Relaxed structures: amorphous SiO2/HfO2 with an oxide layer of 75% Y and 25% Be

Each slab has the added oxide between SiO2 below and HfO2 above. Learned potentials melted, quenched and relaxed it. DFT then relaxed only its middle, for up to 12 steps.

A slab (Be2Hf24O107Si24Y6), relaxed in r2SCAN:
163
Lattice="10.5 0 0 0 10.5 0 0 0 29" pbc="T T F"
O 8.038 7.598 5.301
O 9.515 9.741 5.323
O 1.297 8.131 5.386
O 1.614 5.299 5.503
O 1.598 0.231 5.551
O 8.597 4.931 5.686
O 2.584 2.646 5.8
O 6.602 9.758 5.78
Si 8.099 9.102 5.931
Si 0.568 9.525 5.884
Si 1.216 6.733 6.227
O 4.185 0.449 6.261
O 0.085 3.268 6.298
Si 1.607 3.85 6.308
Si 8.619 6.443 6.265
Si 2.69 1.112 6.383
O 10.165 6.702 6.666
Si 9.147 3.828 6.762
O 7.977 2.748 6.928
Si 5.559 10.349 6.919
O 8.351 9.051 7.542
O 0.426 9.484 7.51
O 7.773 6.522 7.637
O 2.138 6.81 7.562
O 6.371 1.012 7.666
O 2.039 4.202 7.827
O 2.243 1.185 7.953
O 9.152 0.88 8.128
Si 7.746 1.691 8.123
O 5.19 9.317 8.151
O 9.245 4.48 8.27
Si 9.56 9.828 8.298
Si 2.451 5.575 8.575
Si 8.066 5.465 8.818
O 4.051 5.562 8.82
O 6.657 4.666 8.897
Si 2.569 0.898 9.514
O 4.176 0.729 9.68
O 7.516 2.043 9.703
Si 5.293 5.015 9.738
Si 4.994 9.818 9.681
O 1.487 5.712 9.836
O 9.647 9.434 9.839
O 1.974 9.944 10.036
O 8.569 6.238 10.118
O 6.427 10.162 10.326
O 2.11 2.194 10.405
O 4.856 3.623 10.451
O 4.189 8.744 10.592
Si 7.106 1.018 10.902
O 5.643 6.036 10.956
Si 2.687 8.957 11.188
Si 1.387 5.959 11.414
Si 9.33 9.642 11.409
O 2.11 7.455 11.583
O 8.386 0.428 11.685
Si 8.873 6.631 11.653
O 6.159 1.804 11.944
Si 2.236 2.847 11.903
Si 5.164 3.077 11.949
O 8.739 8.225 11.903
O 1.894 4.473 12.019
O 10.384 6.125 11.981
O 0.168 9.979 12.204
O 3.722 2.649 12.533
Si 6.129 5.831 12.524
O 2.69 9.962 12.486
O 7.773 5.902 12.565
O 1.326 1.852 12.837
O 5.836 4.228 12.877
Si 1.327 0.211 13.037
O 5.469 6.791 13.57
O 1.177 10.355 14.579
O 9.256 9.153 15.354
Be 0.231 9.389 15.397
O 9.089 2.381 15.5
O 9.083 5.258 15.575
Y 5.176 7.402 15.656
Y 0.252 3.814 15.784
Y 7.424 3.818 15.79
O 3.275 8.263 15.882
Y 8.26 0.472 16.213
Y 8.589 7.226 16.33
Y 2.746 10.442 16.282
O 6.483 1.901 16.371
O 6.403 5.718 16.393
O 1.35 5.901 16.443
O 6.643 8.852 16.38
O 1.496 1.967 16.481
Be 2.032 7.457 16.576
O 1.053 8.876 16.57
O 4.771 0.211 17.98
O 10.252 3.8 17.957
O 10.041 0.254 18.077
O 7.508 3.805 18.103
O 4.937 7.285 18.096
O 10.059 7.327 18.143
O 4.981 3.788 18.193
O 2.121 0.171 18.327
O 7.402 0.267 18.266
O 7.481 7.256 18.303
O 2.175 7.392 18.269
Hf 6.076 2.025 18.374
Hf 0.971 2.053 18.433
O 2.186 3.833 18.375
Hf 6.131 9.032 18.446
Hf 6.119 5.523 18.483
Hf 0.985 5.557 18.462
Hf 0.765 9.037 18.631
Hf 8.805 3.781 19.689
Hf 3.557 0.258 19.781
Hf 8.769 0.329 19.773
Hf 3.595 3.776 19.763
Hf 3.563 7.298 19.762
Hf 8.789 7.251 19.816
O 4.662 1.968 19.908
O 9.915 2.071 19.875
O 9.929 5.495 19.886
O 4.669 5.564 19.96
O 4.676 9.037 19.951
O 7.375 2.067 20.124
O 9.861 9.053 20.067
O 2.156 1.984 20.174
O 7.39 5.489 20.177
O 2.156 5.631 20.195
O 2.12 9.018 20.239
O 7.352 9.036 20.171
O 3.284 0.286 21.868
O 8.534 0.285 21.872
O 3.281 3.786 21.87
O 8.534 3.785 21.874
O 3.284 7.286 21.867
O 8.536 7.284 21.872
O 0.755 0.285 22.061
O 6.006 0.286 22.065
O 0.754 3.786 22.065
O 6.004 3.784 22.064
O 0.755 7.286 22.064
O 6.008 7.285 22.064
Hf 1.871 9.036 22.349
Hf 1.87 2.037 22.351
Hf 7.121 2.036 22.357
Hf 1.869 5.537 22.351
Hf 7.121 5.534 22.355
Hf 7.122 9.035 22.354
Hf 4.534 0.284 23.454
Hf 9.787 0.284 23.455
Hf 4.533 3.783 23.455
Hf 9.784 3.785 23.458
Hf 4.534 7.284 23.451
Hf 9.785 7.285 23.457
O 3.239 2.037 23.826
O 8.49 2.037 23.832
O 3.238 5.54 23.825
O 8.489 5.537 23.831
O 3.24 9.039 23.824
O 8.49 9.038 23.829
O 0.432 2.034 23.878
O 5.681 2.034 23.881
O 0.431 5.536 23.879
O 5.679 5.533 23.877
O 0.432 9.036 23.877
O 5.681 9.034 23.877

A slab (Be2Hf24O107Si24Y6), relaxed in r2SCAN:
163
Lattice="10.5 0 0 0 10.5 0 0 0 29" pbc="T T F"
O 6.117 7.909 5.33
O 3.55 8.438 5.269
O 8.722 7.001 5.501
O 0.806 8.001 5.463
O 2.307 5.9 5.71
O 5.354 0.035 5.928
Si 2.321 7.546 5.891
O 6.654 5.325 5.971
Si 4.986 8.916 5.955
Si 7.18 6.887 6.061
O 6.625 2.439 6.332
Si 10.06 7.42 6.367
O 7.717 10.283 6.796
Si 6.469 0.862 6.852
O 0.992 3.598 6.904
Si 6.401 3.985 6.913
Si 1.484 5.181 6.958
O 0.138 6.085 7.128
O 9.618 8.591 7.419
O 4.889 4.062 7.483
O 7.299 7.582 7.546
O 2.421 7.739 7.505
O 4.834 8.659 7.561
Si 8.091 9.01 7.784
O 7.447 4.266 8.113
Si 1.266 2.675 8.238
O 2.571 5.163 8.184
O 2.777 10.134 8.348
O 0.709 1.144 8.351
O 2.889 2.609 8.429
Si 3.432 8.661 8.356
O 6.251 1.048 8.477
Si 3.678 4.028 8.55
O 7.793 9.629 9.315
Si 1.777 0.225 9.437
Si 7.735 3.395 9.531
O 0.789 3.554 9.554
Si 7.024 0.536 9.757
O 8.113 1.789 9.816
O 3.547 8.029 9.79
O 4.022 4.478 10.06
O 8.928 4.187 10.229
O 0.986 9.539 10.248
O 6.374 3.516 10.333
O 2.872 0.913 10.492
O 5.773 0.468 10.833
Si 10.388 3.931 10.844
Y 1.909 7.357 10.845
Si 5.085 3.939 11.155
Si 4.279 1.016 11.365
O 0.233 5.415 11.546
Be 10.463 9.428 11.469
O 10.192 7.863 11.749
O 4.47 2.588 11.788
O 0.021 2.791 11.951
O 5.51 5.145 12.133
O 8.134 5.895 12.195
O 10.195 0.142 12.29
Si 9.664 6.455 12.422
O 3.119 7.656 12.45
O 3.965 0.221 12.729
Si 0.152 1.514 12.965
Si 6.837 5.371 13.068
O 1.742 1.508 13.454
O 7.031 3.901 13.821
Si 2.811 0.366 13.871
O 9.873 6.437 14.018
Si 3.098 8.163 13.962
O 2.055 9.428 13.997
O 9.756 1.771 14.267
O 6.56 6.415 14.254
O 2.725 6.809 14.784
O 4.561 4.051 14.92
O 4.4 8.616 14.871
Si 6.109 3.55 15.157
O 3.577 0.667 15.274
Y 0.872 6.242 15.645
Y 4.739 6.265 15.553
O 6.166 2.059 15.744
O 9.609 4.035 15.719
Si 9.85 2.43 15.809
Be 4.502 9.928 15.777
Y 8.324 6.002 15.93
Y 3.08 2.82 16.124
Y 9.175 9.794 16.168
O 0.86 1.818 16.291
O 6.579 4.71 16.259
O 7.714 8.174 16.288
O 0.399 8.319 16.318
O 1.954 4.604 16.431
O 8.734 1.453 16.527
O 5.346 9.97 17.059
O 10.146 6.081 17.645
Hf 6.455 1.395 17.668
O 5.025 6.511 17.708
O 4.913 3.193 17.781
Hf 6.544 8.361 18.044
O 7.639 10.141 18.029
O 10.288 10.155 18.034
O 7.551 6.405 18.09
O 2.217 6.684 18.068
O 2.365 10.091 18.075
O 2.4 2.877 18.216
O 7.468 3.076 18.232
O 10.373 3.062 18.224
Hf 1.101 8.438 18.213
Hf 1.004 1.312 18.418
Hf 1.096 4.694 18.388
Hf 6.29 4.752 18.398
O 4.97 1.17 19.261
O 4.907 8.407 19.388
Hf 9.031 6.457 19.537
Hf 3.702 6.628 19.472
Hf 3.85 2.978 19.575
Hf 8.945 3.016 19.643
O 10.145 8.184 19.58
Hf 3.733 10.063 19.574
Hf 8.932 10.112 19.633
O 4.862 4.85 19.79
O 10.182 1.272 19.942
O 10.164 4.848 19.925
O 7.612 8.325 19.898
O 2.405 4.819 19.965
O 2.43 8.325 20.035
O 2.453 1.27 20.072
O 7.676 1.268 20.051
O 7.613 4.799 20.053
O 3.549 3.056 21.692
O 8.799 3.053 21.691
O 3.55 6.545 21.691
O 8.799 6.55 21.69
O 3.553 10.046 21.686
O 8.805 10.047 21.69
O 1.02 3.048 21.881
O 6.27 3.05 21.885
O 1.021 6.547 21.882
O 6.271 6.548 21.887
O 1.025 10.048 21.889
O 6.276 10.047 21.879
Hf 2.136 1.3 22.171
Hf 7.388 1.3 22.167
Hf 2.14 4.799 22.173
Hf 7.389 4.799 22.173
Hf 2.14 8.297 22.169
Hf 7.391 8.297 22.172
Hf 4.802 3.048 23.277
Hf 10.051 3.049 23.275
Hf 4.802 6.546 23.278
Hf 10.053 6.548 23.276
Hf 4.804 10.046 23.27
Hf 10.052 10.047 23.278
O 3.505 1.301 23.642
O 8.753 1.302 23.643
O 8.757 4.806 23.648
O 3.509 8.299 23.641
O 8.759 8.3 23.648
O 0.696 1.3 23.7
O 5.946 1.295 23.692
O 0.7 4.796 23.699
O 3.506 4.806 23.651
O 5.95 4.795 23.702
O 0.701 8.296 23.698
O 5.951 8.3 23.699

A slab (Be2Hf24O107Si24Y6), relaxed in r2SCAN:
163
Lattice="10.5 0 0 0 10.5 0 0 0 29" pbc="T T F"
O 10.174 3.996 5.277
O 0.719 6.55 5.345
O 10.313 9.225 5.437
O 7.575 3.194 5.579
O 9.475 1.37 5.668
O 2.319 4.42 5.655
O 6.128 1.006 5.755
O 4.923 3.544 5.929
Si 0.816 5 5.909
Si 9.132 2.937 5.985
Si 0.765 8.012 6.048
O 2.261 8.677 6.108
O 4.152 6.164 6.197
Si 10.264 0.127 6.322
Si 6.217 2.586 6.256
O 5.412 8.695 6.331
Si 3.755 4.588 6.428
O 3.888 0.28 6.508
O 1.303 0.606 6.538
Si 5.433 10.312 6.649
Si 2.505 10.096 6.91
Si 4.936 7.294 7.074
O 0.504 5.069 7.507
O 6.242 6.45 7.521
O 9.269 3.171 7.589
O 0.287 7.834 7.593
O 9.679 10.195 7.785
O 6.409 2.52 7.881
O 8.171 8.088 7.942
O 3.454 4.271 7.992
O 6.099 10.469 8.132
Si 9.619 8.668 8.342
Si 9.75 4.507 8.374
O 4.032 7.667 8.378
O 8.523 5.543 8.501
Si 7.463 6.754 8.514
O 2.544 9.824 8.503
Si 6.594 1.3 8.942
O 1.653 2.987 9.232
O 8.119 1.023 9.374
Si 3.388 8.775 9.385
Si 2.885 4.033 9.455
O 10.019 4.125 9.95
O 9.82 8.539 9.944
O 6.91 6.867 10.033
O 2.394 5.453 10.075
O 5.88 1.684 10.337
O 2.249 8.036 10.293
O 4.562 9.348 10.279
Si 0.571 2.957 10.434
O 10.376 1.516 10.552
O 3.731 3.354 10.671
Si 8.848 1.114 10.804
Si 2.585 6.688 11.085
O 6.464 4.125 11.378
Si 9.392 8.754 11.498
Si 6.51 2.546 11.578
O 8.741 10.228 11.614
O 8.1 2.197 11.73
Hf 7.607 5.712 11.671
Y 5.699 8.393 11.721
O 1.363 3.216 11.821
O 4.006 6.841 11.849
O 8.257 7.756 12.006
Si 2.969 3.016 12.097
O 1.568 6.46 12.382
O 3.258 1.458 12.511
O 0.213 8.717 12.462
O 9.012 5.164 12.819
O 5.812 1.955 12.918
O 6.286 6.418 13.061
O 4.904 9.864 13.084
Si 4.596 0.916 13.268
O 3.451 3.985 13.262
Si 0.916 7.595 13.379
Y 3.553 5.938 13.917
Be 9.169 5.916 14.106
O 10.328 6.929 14.401
O 2.156 8.024 14.374
Si 6.688 6.703 14.62
O 6.809 8.285 14.831
O 4.412 1.138 14.897
O 7.96 5.877 15.113
O 5.336 6.123 15.405
Be 5.754 1.722 15.468
O 2.042 5.4 15.467
O 6.996 0.819 15.812
O 6.101 3.166 15.839
Y 3.012 10.051 15.818
O 0.097 2.791 15.86
Y 8.462 2.654 16.211
Y 0.949 7.148 16.334
O 0.92 9.592 16.285
Hf 6.873 9.447 16.399
Hf 1.589 3.798 16.557
O 4.865 9.376 16.756
Hf 5.758 4.773 16.867
O 8.706 9.007 17.098
O 2.744 1.234 17.271
O 3.726 4.445 17.256
O 0.23 5.156 17.311
O 7.764 4.343 17.516
O 2.874 8.055 17.717
O 8.996 1.18 17.795
Hf 10.346 10.057 17.822
O 6.45 7.41 17.866
O 0.152 8.021 18.444
Hf 4.848 8.402 18.514
O 1.654 3.395 18.691
O 6.588 9.815 18.729
O 5.583 4.902 18.917
Y 8.307 7.938 19.008
Hf 2.817 1.144 19.192
Hf 0.129 4.702 19.227
Hf 3.475 4.72 19.214
O 1.336 10.209 19.249
Hf 7.725 0.82 19.324
O 6.649 2.438 19.374
Hf 7.389 4.21 19.458
O 1.615 6.023 19.538
Hf 1.918 8.067 19.45
O 4.014 6.772 19.742
O 3.91 9.901 19.709
O 3.895 2.822 19.849
O 9.298 3.178 19.815
O 9.06 6.002 19.761
O 9.147 9.894 19.815
O 2.686 1.136 21.448
O 2.684 8.126 21.45
O 7.937 1.138 21.453
O 2.678 4.622 21.451
O 7.927 4.622 21.453
O 7.936 8.126 21.451
O 5.211 1.131 21.645
O 10.46 1.128 21.643
O 10.454 4.624 21.647
O 5.207 8.127 21.646
O 10.461 8.123 21.639
O 5.203 4.63 21.652
Hf 4.09 2.879 21.938
Hf 9.337 2.875 21.938
Hf 4.09 6.377 21.938
Hf 9.342 6.373 21.935
Hf 4.096 9.88 21.934
Hf 9.347 9.875 21.933
Hf 1.428 1.127 23.03
Hf 6.679 1.13 23.035
Hf 1.423 4.622 23.035
Hf 6.674 4.628 23.038
Hf 1.427 8.123 23.03
Hf 6.677 8.127 23.032
O 2.714 2.876 23.409
O 7.964 2.878 23.414
O 2.715 6.375 23.405
O 7.967 6.375 23.404
O 2.718 9.879 23.399
O 7.97 9.88 23.399
O 0.273 2.874 23.464
O 5.523 2.878 23.467
O 0.275 6.376 23.463
O 5.525 6.382 23.468
O 0.279 9.873 23.458
O 5.53 9.879 23.461

A slab (Be2Hf24O107Si24Y6), relaxed in r2SCAN:
163
Lattice="10.5 0 0 0 10.5 0 0 0 29" pbc="T T F"
O 3.506 0.895 5.251
O 6.03 0.002 5.378
O 0.724 1.404 5.401
O 8.492 1.073 5.479
O 3.828 8.836 5.69
Si 4.524 10.298 5.914
Si 2.151 1.126 6.134
Si 7.138 0.727 6.324
Si 9.848 1.529 6.258
O 7.426 4.479 6.307
O 1.508 7.546 6.251
O 4.62 3.964 6.363
O 1.972 4.996 6.46
O 9.909 5.659 6.542
O 9.697 3.078 6.665
Si 2.565 8.672 6.734
O 6.497 2.115 6.894
Si 0.924 6.165 6.925
O 1.912 10.171 6.856
O 2.488 2.455 7.03
Si 6.124 3.7 6.966
Si 3.104 3.962 7.03
Si 8.919 4.444 7.013
O 7.571 10.186 7.507
O 4.598 0.019 7.552
O 9.974 0.565 7.572
O 3.237 8.404 8.209
Si 8.942 10.105 8.39
O 6.092 4.233 8.509
O 3.309 4.565 8.496
O 0.801 6.593 8.495
O 8.658 4.427 8.632
O 9.435 8.549 8.624
Si 4.135 9.627 8.837
Si 4.689 4.403 9.359
Si 10.39 7.524 9.461
O 5.127 8.61 9.733
O 8.596 0.227 9.811
O 3.691 0.33 9.85
Si 9.253 4.821 10.106
O 4.526 3.028 10.188
O 4.805 5.796 10.158
O 9.415 6.445 10.191
O 0.033 3.936 10.368
O 0.638 8.295 10.641
Si 3.669 1.724 10.749
Si 5.087 7.301 10.715
Be 0.718 2.666 10.889
O 2.167 2.167 11.005
Si 8.784 0.705 11.309
O 8.116 4.794 11.399
O 6.553 7.133 11.408
O 10.14 1.645 11.492
O 7.418 1.507 11.736
O 3.918 7.506 11.824
O 4.612 1.433 12.078
Si 7.534 6.142 12.248
O 9.239 10.084 12.389
Y 10.388 8.234 12.579
Si 6.103 1.342 12.759
Be 10.37 0.819 12.931
O 8.587 7.096 13.021
O 10.423 4.684 13.136
O 1.779 6.696 13.283
Si 3.346 7.307 13.322
Y 8.633 3.503 13.499
O 6.748 5.411 13.498
O 6.23 0.005 13.619
O 0.977 10.307 13.598
O 6.314 2.691 13.682
O 2.578 4.24 13.706
Si 1.269 5.149 13.837
Y 4.69 4.203 13.931
O 3.128 8.804 13.879
O 9.753 1.753 13.996
O 4.391 6.444 14.202
Si 2.204 9.883 14.584
O 3.143 0.656 15.032
Y 6.567 7.298 15.048
O 0.782 5.54 15.392
Y 6.45 0.09 15.72
O 8.737 4.445 15.682
Y 10.201 0.725 15.756
O 4.252 3.001 15.782
O 7.976 8.871 15.783
Si 2.969 2.006 15.907
O 5.163 8.695 15.882
O 1.34 9.335 15.861
O 1.422 2.458 15.961
O 8.182 1.484 16.067
Si 9.947 5.351 16.267
O 9.604 6.753 17.068
O 6.598 6.982 17.354
O 6.201 1.698 17.528
Hf 8.07 2.795 17.518
O 3.116 1.744 17.567
O 6.494 4.227 17.643
O 10.321 4.465 17.621
O 3.038 7.165 17.56
O 10.089 1.9 17.712
O 10.021 9.589 17.707
O 3.001 4.312 17.837
Hf 4.787 8.319 17.824
Hf 8.255 8.387 17.777
Hf 1.476 8.514 17.801
O 3.141 9.651 17.768
O 6.555 9.594 17.872
Hf 4.769 3.134 18.02
Hf 1.309 3.062 18.081
Hf 6.595 5.697 19.108
O 1.116 6.915 19.116
Hf 9.975 0.474 19.247
O 8.172 1.643 19.221
Hf 2.998 5.819 19.151
Hf 3.083 0.464 19.287
Hf 6.459 0.509 19.283
Hf 9.944 5.736 19.253
O 4.85 6.835 19.283
O 8.294 6.952 19.321
O 1.345 1.622 19.474
O 4.725 1.708 19.539
O 8.325 4.391 19.58
O 1.312 9.604 19.603
O 1.231 4.392 19.706
O 4.831 4.385 19.656
O 4.776 9.614 19.683
O 8.331 9.648 19.665
O 3.038 0.278 21.334
O 6.541 0.279 21.335
O 10.042 0.28 21.329
O 3.029 5.529 21.326
O 6.534 5.528 21.322
O 10.044 5.528 21.326
O 3.041 3.002 21.526
O 6.545 3.003 21.523
O 10.043 3.002 21.528
O 3.036 8.253 21.527
O 6.538 8.252 21.518
O 10.037 8.254 21.521
Hf 1.291 4.12 21.814
Hf 4.791 4.118 21.808
Hf 8.294 4.117 21.81
Hf 1.287 9.37 21.814
Hf 4.788 9.37 21.817
Hf 8.289 9.37 21.814
Hf 3.042 1.533 22.917
Hf 6.543 1.535 22.917
Hf 10.043 1.531 22.918
Hf 3.034 6.78 22.911
Hf 6.536 6.783 22.906
Hf 10.037 6.784 22.911
O 1.29 0.239 23.289
O 4.791 0.24 23.29
O 8.296 0.239 23.287
O 1.294 2.682 23.344
O 4.794 2.682 23.337
O 8.292 2.683 23.344
O 1.288 5.49 23.288
O 4.784 5.489 23.276
O 8.287 5.492 23.277
O 1.283 7.932 23.341
O 4.789 7.93 23.339
O 8.284 7.932 23.338

A slab (Be2Hf24O107Si24Y6), relaxed in r2SCAN:
163
Lattice="10.5 0 0 0 10.5 0 0 0 29" pbc="T T F"
O 4.682 3.587 5.442
O 3.889 1.062 5.527
O 5.248 6.187 5.52
O 7.399 4.626 5.554
O 4.439 8.883 5.617
O 2.062 2.992 5.879
Si 5.783 4.693 5.938
O 0.279 1.008 5.959
O 9.86 3.636 6.13
Si 3.622 2.554 6.165
O 8.658 9.953 6.215
O 9.553 6.292 6.288
Si 5.192 7.603 6.314
Si 4.602 10.347 6.324
O 6.201 0.14 6.491
Si 0.587 2.57 6.451
Si 8.778 4.847 6.455
O 6.732 8.081 6.591
O 0.325 8.695 6.726
Si 10.162 10.208 6.756
Si 7.301 9.563 6.994
Si 10.303 7.266 7.38
O 5.727 4.439 7.53
O 4.367 7.405 7.685
O 3.867 2.398 7.785
O 4.069 10.345 7.869
O 8.222 4.952 8.001
O 1.017 6.368 7.996
O 0.714 2.523 8.067
O 10.142 0.188 8.31
O 9.318 7.638 8.624
O 7.586 9.566 8.597
Si 6.739 4.906 8.688
Si 4.22 1.172 8.811
O 8.759 2.127 8.932
O 6.884 6.683 8.952
Si 10.347 1.604 9.078
O 5.822 1.485 9.153
Si 4.479 6.776 9.158
Si 7.883 7.977 9.247
O 5.049 5.306 9.559
Si 1.374 6.305 9.617
Si 7.311 2.042 9.651
O 2.913 6.769 9.683
O 6.905 3.669 9.83
O 3.462 1.31 10.241
O 5.093 7.975 10.189
O 1.318 4.838 10.373
O 0.408 1.571 10.544
O 0.329 7.127 10.558
O 8.294 8.036 10.816
O 7.533 1.304 11.024
Y 4.905 3.684 11.074
Si 9.46 7.106 11.511
Si 4.926 8.393 11.732
Si 3.497 0.764 11.831
O 3.982 9.744 11.822
Si 1.657 4.695 11.966
O 8.882 5.679 11.977
Si 0.65 1.776 12.123
O 3.259 4.627 12.113
Be 8.221 1.472 12.296
O 1.985 0.89 12.442
O 5.722 4.999 12.437
O 0.963 3.316 12.475
O 4.498 1.812 12.589
O 4.181 7.244 12.586
O 6.278 8.761 12.602
O 9.742 1.37 12.851
Be 4.309 5.64 12.929
O 9.992 7.881 12.868
O 1.214 5.885 12.967
O 7.399 2.207 13.387
Y 7.604 4.628 13.431
Si 0.699 7.22 13.723
O 1.779 8.365 14.103
Si 6.613 9.308 14.122
O 7.993 10.118 14.29
Hf 5.563 1.798 14.483
O 3.906 5.697 14.541
O 5.301 10.254 14.463
O 5.865 3.781 14.741
Y 3.973 7.906 14.709
Hf 8.83 1.477 14.854
O 9.239 3.54 15.012
O 7.899 5.898 15.244
O 0.161 6.756 15.214
O 6.349 8.066 15.185
O 0.017 0.907 15.73
O 4.116 2.282 15.895
O 7.085 1.66 15.958
Hf 4.529 4.461 15.956
Hf 9.654 5.228 16.018
Y 0.891 9.359 15.997
O 2.799 8.463 16.495
Hf 6.824 6.781 16.773
O 4.628 6.799 16.867
O 6.11 4.903 17.246
O 2.037 0.373 17.489
O 5.267 0.231 17.634
O 8.747 0.266 17.605
O 0.027 4.127 17.584
O 8.661 6.101 17.634
Si 3.242 7.331 17.572
O 2.143 6.179 17.675
Y 0.05 1.774 17.846
O 3.676 3.928 17.767
Hf 3.655 1.758 17.893
Hf 7.09 1.38 17.961
O 0.421 8.7 18.087
O 6.806 8.22 18.295
O 8.443 2.805 18.558
O 5.479 2.497 18.812
O 1.922 2.602 18.782
O 3.552 8.246 18.915
Hf 1.895 4.617 18.959
Y 8.911 9.213 19.029
Hf 5.329 4.44 19.136
Hf 8.928 4.672 19.1
Hf 5.352 9.452 19.128
Hf 1.839 9.705 19.135
O 7.036 0.101 19.641
O 3.635 0.304 19.629
O 0.182 0.288 19.659
O 3.669 5.43 19.73
O 7.089 5.365 19.684
O 0.162 5.471 19.736
O 1.878 4.275 21.305
O 5.377 4.274 21.304
O 8.872 4.276 21.307
O 1.888 9.525 21.301
O 5.389 9.524 21.306
O 8.883 9.527 21.302
O 1.88 1.554 21.495
O 5.382 1.553 21.502
O 8.881 1.557 21.498
O 1.882 6.803 21.499
O 5.384 6.804 21.501
O 8.883 6.804 21.5
Hf 0.131 0.441 21.78
Hf 3.631 0.44 21.785
Hf 7.132 0.44 21.788
Hf 0.131 5.69 21.788
Hf 3.632 5.69 21.786
Hf 7.131 5.689 21.789
Hf 1.878 3.026 22.888
Hf 5.378 3.028 22.89
Hf 8.878 3.026 22.892
Hf 1.885 8.278 22.887
Hf 5.386 8.277 22.891
Hf 8.885 8.277 22.888
O 0.13 1.879 23.312
O 3.626 1.882 23.311
O 7.13 1.879 23.316
O 0.123 4.322 23.261
O 3.627 4.325 23.262
O 7.121 4.322 23.265
O 0.135 7.131 23.315
O 3.633 7.134 23.311
O 7.136 7.13 23.316
O 0.134 9.573 23.254
O 3.636 9.576 23.262
O 7.137 9.573 23.264

A slab (Be2Hf24O107Si24Y6), relaxed in r2SCAN:
163
Lattice="10.5 0 0 0 10.5 0 0 0 29" pbc="T T F"
O 6.951 3.549 5.288
O 6.337 0.711 5.357
O 8.089 6.135 5.613
O 4.456 2.57 5.658
O 9.718 8.455 5.67
Si 6.037 2.273 5.799
O 7.079 8.586 5.84
O 1.895 8.942 5.822
O 0.237 0.528 5.965
Si 8.378 7.651 6.205
O 2.039 2.406 6.295
Si 7.242 4.876 6.26
O 3.613 6.975 6.349
Si 0.393 9.435 6.263
O 4.548 9.423 6.329
Si 6.135 9.835 6.279
O 5.799 5.492 6.654
Si 3.227 8.515 6.677
O 9.952 2.892 6.786
Si 0.662 1.818 6.871
Si 3.451 2.865 6.914
O 3.433 4.455 7.196
Si 4.321 5.8 7.22
O 6.229 2.314 7.397
O 8.01 4.345 7.605
O 8.595 7.397 7.793
O 6.647 10.227 7.776
O 0.296 9.447 7.877
Si 8.977 3.139 8.068
O 3.767 2.085 8.331
O 2.76 8.645 8.251
Si 6.831 1.205 8.397
O 0.946 1.65 8.481
O 8.358 1.677 8.499
O 4.397 6.359 8.716
Si 1.286 8.733 8.938
O 0.512 7.299 9.115
Si 9.313 7.276 9.25
O 9.79 3.408 9.485
O 5.936 1.381 9.71
Si 4.442 2.015 9.792
Si 0.618 2.453 9.818
O 8.71 5.983 9.96
O 8.695 8.61 10.023
O 5.978 8.142 10.073
Si 4.85 6.956 10.166
O 1.706 3.573 10.256
O 1.583 9.234 10.461
O 3.559 0.91 10.555
O 4.572 3.349 10.677
O 3.466 7.442 10.803
Si 7.314 8.701 10.882
O 0.458 1.436 11.059
O 5.384 5.731 11.137
Y 8.527 4.525 11.42
O 7.186 10.229 11.464
Si 1.553 4.453 11.619
Si 2.468 8.419 11.615
O 7.562 2.478 11.684
O 0.332 5.478 11.666
Si 4.592 4.487 11.855
Si 3.755 0.54 12.108
O 3.015 4.872 12.104
O 7.397 7.689 12.103
Si 6.94 1.118 12.286
O 3.501 9.485 12.345
O 5.213 1.116 12.628
Si 0.983 1.576 12.602
O 0.933 3.269 12.725
O 1.603 7.687 12.71
O 2.566 1.334 12.887
Be 0.508 6.597 12.944
O 5.257 4.055 13.262
O 7.987 5.44 13.316
Si 8.106 7.082 13.4
O 9.685 7.481 13.449
O 0.033 0.897 13.649
O 7.333 1.153 13.887
Be 0.53 3.985 14.03
O 0.722 5.462 14.15
Y 5.63 2.469 14.678
O 7.296 7.567 14.691
Y 9.136 1.587 15.148
O 10.497 3.354 15.285
Y 10.222 8.285 15.439
Y 6.664 5.691 15.481
O 7.463 3.244 15.966
O 9.164 10.11 16.034
O 4.055 2.486 16.121
Hf 0.284 5.25 16.13
O 4.749 6.094 16.122
O 9.115 6.438 16.152
O 1.295 6.94 16.281
Y 3.229 6.514 17.473
O 1.723 4.629 17.564
O 9.564 1.694 17.677
Hf 3.116 3.051 17.725
O 7.129 1.23 17.79
O 1.788 1.391 17.783
O 7.117 5.21 17.804
O 9.942 8.381 17.805
Hf 8.179 3.205 17.92
O 9.649 4.759 17.887
O 7.41 8.415 17.887
O 2.334 8.667 17.919
Hf 8.678 10.166 17.961
Hf 8.656 6.724 18.156
Hf 3.089 10.432 18.328
O 4.26 4.474 18.509
O 4.965 9.903 18.817
O 4.159 1.737 18.88
O 4.857 6.944 19.082
Hf 0.826 8.331 19.334
Hf 5.994 1.232 19.383
Hf 0.427 1.61 19.371
Hf 0.611 4.832 19.432
Hf 5.841 5.169 19.366
Hf 6.135 8.399 19.416
O 10.089 10.244 19.432
O 6.888 3.186 19.613
O 10.031 6.645 19.607
O 1.905 3.178 19.814
O 9.78 3.203 19.754
O 1.993 6.607 19.781
O 7.329 6.686 19.905
O 2.074 10.207 19.939
O 7.312 10.172 19.905
O 0.836 1.427 21.512
O 6.085 1.428 21.519
O 0.836 4.928 21.514
O 6.085 4.927 21.52
O 0.837 8.427 21.515
O 6.086 8.427 21.519
O 3.363 1.423 21.714
O 8.611 1.423 21.715
O 3.363 4.923 21.713
O 8.612 4.924 21.714
O 3.364 8.423 21.711
O 8.614 8.422 21.715
Hf 2.251 3.173 21.997
Hf 7.5 3.173 22.003
Hf 2.251 6.673 21.997
Hf 7.5 6.673 22.003
Hf 2.251 10.173 21.998
Hf 7.5 10.172 22.004
Hf 4.836 1.421 23.104
Hf 10.088 1.422 23.098
Hf 4.835 4.922 23.103
Hf 10.087 4.922 23.099
Hf 4.836 8.421 23.102
Hf 10.088 8.421 23.101
O 0.883 3.174 23.47
O 3.691 3.174 23.525
O 6.132 3.175 23.477
O 8.943 3.173 23.525
O 0.884 6.675 23.471
O 3.69 6.672 23.524
O 6.131 6.676 23.477
O 8.943 6.672 23.528
O 0.883 10.176 23.471
O 3.691 10.172 23.526
O 6.132 10.175 23.476
O 8.943 10.172 23.526
